Relaxed crystal structures

K2CuFe(CN)6 (P-1), relaxed in r2SCAN:
{"group": "P-1", "cell": {"a": 6.913, "b": 6.897, "c": 7.06, "alpha": 117.03, "beta": 119.4, "gamma": 90.13}, "sites": [["K", "2i", 0.2588, 0.7828, 0.5053], ["Cu", "1a", 0, 0, 0], ["Fe", "1e", 0.5, 0.5, 0], ["C", "2i", 0.2795, 0.2796, 0.934], ["C", "2i", 0.3406, 0.7157, 0.0568], ["C", "2i", 0.3303, 0.4024, 0.6496], ["N", "2i", 0.1455, 0.1346, 0.8879], ["N", "2i", 0.2506, 0.8587, 0.0996], ["N", "2i", 0.227, 0.3431, 0.4336]]}

RbSCN (Cm), relaxed in r2SCAN:
{"group": "Cm", "cell": {"a": 5.854, "b": 5.779, "c": 5.902, "beta": 99.97}, "sites": [["Rb", "2a", 0, 0, 0], ["S", "2a", 0.5365, 0, 0.3458], ["C", "2a", 0.4919, 0, 0.6101], ["N", "2a", 0.4607, 0, 0.8026]]}

CsSCN (Cm), relaxed in r2SCAN:
{"group": "Cm", "cell": {"a": 6.228, "b": 6.119, "c": 5.95, "beta": 103.31}, "sites": [["Cs", "2a", 0, 0, 0], ["S", "2a", 0.5528, 0, 0.3683], ["C", "2a", 0.4861, 0, 0.6172], ["N", "2a", 0.4409, 0, 0.7994]]}

RbSCN (Cm), relaxed in r2SCAN:
{"group": "Cm", "cell": {"a": 8.489, "b": 5.283, "c": 6.73, "beta": 132.21}, "sites": [["Rb", "2a", 0, 0, 0], ["S", "2a", 0.8359, 0, 0.353], ["C", "2a", 0.0924, 0, 0.6102], ["N", "2a", 0.2758, 0, 0.8013]]}

CsRb(SCN)2 (P1), relaxed in r2SCAN:
{"group": "P1", "cell": {"a": 8.509, "b": 4.223, "c": 5.911, "alpha": 98.39, "beta": 99.19, "gamma": 88.87}, "sites": [["Rb", "1a", 0, 0, 0], ["Cs", "1a", 0.4963, -0.0038, -0.0518], ["S", "1a", 0.2726, 0.5438, 0.3516], ["C", "1a", 0.2242, 0.4817, 0.597], ["N", "1a", 0.1928, 0.44, 0.7779], ["S", "1a", 0.7735, 0.54, 0.3258], ["C", "1a", 0.7577, 0.4887, 0.5887], ["N", "1a", 0.746, 0.4529, 0.7798]]}

CsK(SCN)2 (P1), relaxed in r2SCAN:
{"group": "P1", "cell": {"a": 8.391, "b": 4.104, "c": 5.871, "alpha": 98.44, "beta": 98.81, "gamma": 88.58}, "sites": [["K", "1a", 0, 0, 0], ["Cs", "1a", 0.4956, -0.0107, -0.0565], ["S", "1a", 0.2636, 0.5348, 0.3495], ["C", "1a", 0.2141, 0.4775, 0.598], ["N", "1a", 0.1822, 0.4394, 0.7813], ["S", "1a", 0.7771, 0.5305, 0.3239], ["C", "1a", 0.767, 0.4825, 0.5912], ["N", "1a", 0.7595, 0.4489, 0.7858]]}

Cs3Rb2(SCN)5 (Cm), relaxed in r2SCAN:
{"group": "Cm", "cell": {"a": 30.251, "b": 6.023, "c": 5.934, "beta": 100.52}, "sites": [["Rb", "2a", 0, 0, 0], ["Rb", "2a", 0.5972, 0, 0.0246], ["Cs", "2a", 0.1948, 0, -0.008], ["Cs", "2a", 0.3995, 0, -0.061], ["Cs", "2a", 0.7962, 0, -0.0608], ["S", "2a", 0.1042, 0, 0.3569], ["C", "2a", 0.0927, 0, 0.6147], ["N", "2a", 0.085, 0, 0.8027], ["S", "2a", 0.308, 0, 0.321], ["C", "2a", 0.294, 0, 0.5728], ["N", "2a", 0.2845, 0, 0.7571], ["S", "2a", 0.5056, 0, 0.3269], ["C", "2a", 0.501, 0, 0.5961], ["N", "2a", 0.4976, 0, 0.7913], ["S", "2a", 0.7062, 0, 0.3619], ["C", "2a", 0.6897, 0, 0.6079], ["N", "2a", 0.6786, 0, 0.7886], ["S", "2a", 0.9057, 0, 0.2915], ["C", "2a", 0.9006, 0, 0.5597], ["N", "2a", 0.8968, 0, 0.7542]]}

CsRb(SCN)2 (P1), relaxed in r2SCAN:
{"group": "P1", "cell": {"a": 8.523, "b": 4.228, "c": 6.711, "alpha": 96.87, "beta": 60.29, "gamma": 88.86}, "sites": [["Rb", "1a", 0, 0, 0], ["Cs", "1a", 0.5123, -0.0061, -0.0251], ["S", "1a", 0.097, 0.5424, 0.34], ["C", "1a", 0.9549, 0.4882, 0.6045], ["N", "1a", 0.851, 0.4508, 0.7967], ["S", "1a", 0.5981, 0.5401, 0.3616], ["C", "1a", 0.4255, 0.4804, 0.6068], ["N", "1a", 0.3022, 0.4401, 0.7872]]}

Cs3Rb2(SCN)5 (P1), relaxed in r2SCAN:
{"group": "P1", "cell": {"a": 21.433, "b": 4.256, "c": 6.72, "alpha": 97.15, "beta": 60.27, "gamma": 88.84}, "sites": [["Rb", "1a", 0, 0, 0], ["Rb", "1a", 0.3976, 0.0007, 0], ["Cs", "1a", 0.2024, -0.0064, -0.0197], ["Cs", "1a", 0.5975, -0.0079, -0.0079], ["Cs", "1a", 0.8044, -0.0062, -0.0138], ["S", "1a", 0.0374, 0.5413, 0.3447], ["C", "1a", 0.9807, 0.4876, 0.6084], ["N", "1a", 0.9392, 0.4503, 0.8002], ["S", "1a", 0.2367, 0.5391, 0.3652], ["C", "1a", 0.1685, 0.4794, 0.6106], ["N", "1a", 0.1197, 0.439, 0.7911], ["S", "1a", 0.4339, 0.5448, 0.3462], ["C", "1a", 0.3778, 0.4889, 0.61], ["N", "1a", 0.337, 0.4501, 0.8018], ["S", "1a", 0.6354, 0.5469, 0.3695], ["C", "1a", 0.5669, 0.482, 0.6124], ["N", "1a", 0.5177, 0.4384, 0.7908], ["S", "1a", 0.8407, 0.5406, 0.3598], ["C", "1a", 0.7753, 0.4769, 0.6093], ["N", "1a", 0.7285, 0.4338, 0.7925]]}

Cs3Rb2(SCN)5 (P1), relaxed in r2SCAN:
{"group": "P1", "cell": {"a": 21.428, "b": 4.256, "c": 7.832, "alpha": 97.19, "beta": 131.81, "gamma": 88.85}, "sites": [["Rb", "1a", 0, 0, 0], ["Rb", "1a", 0.398, 0.0081, -0.0032], ["Cs", "1a", 0.195, -0.0001, -0.0242], ["Cs", "1a", 0.5912, 0.002, -0.027], ["Cs", "1a", 0.8044, 0.0012, 0.0032], ["S", "1a", 0.1742, 0.5424, 0.3397], ["C", "1a", 0.2232, 0.4935, 0.6047], ["N", "1a", 0.2586, 0.4595, 0.7973], ["S", "1a", 0.382, 0.5454, 0.3601], ["C", "1a", 0.4107, 0.4873, 0.6047], ["N", "1a", 0.4333, 0.4481, 0.7846], ["S", "1a", 0.5725, 0.5504, 0.34], ["C", "1a", 0.6173, 0.4921, 0.6002], ["N", "1a", 0.65, 0.4517, 0.7897], ["S", "1a", 0.7786, 0.55, 0.3508], ["C", "1a", 0.8256, 0.4917, 0.6127], ["N", "1a", 0.86, 0.4518, 0.8036], ["S", "1a", 0.9923, 0.5482, 0.3786], ["C", "1a", 0.0157, 0.4819, 0.6151], ["N", "1a", 0.0346, 0.4366, 0.7896]]}

RbSCN (Pbcm), relaxed in r2SCAN:
{"group": "Pbcm", "cell": {"a": 6.839, "b": 6.89, "c": 7.955}, "sites": [["Rb", "4c", 0.198, 0.25, 0], ["S", "4d", 0.603, 0.1166, 0.25], ["C", "4d", 0.7656, 0.2897, 0.25], ["N", "4d", 0.884, 0.4144, 0.25]]}

CsRb(SCN)2 (Pmm2), relaxed in PBEsol:
{"group": "Pmm2", "cell": {"a": 4.191, "b": 8.419, "c": 5.879}, "sites": [["Cs", "1a", 0, 0, 0], ["Rb", "1b", 0, 0.5, 0.0151], ["C", "2h", 0.5, 0.2619, 0.6056], ["N", "2h", 0.5, 0.2653, 0.8078], ["S", "2h", 0.5, 0.2569, 0.3282]]}
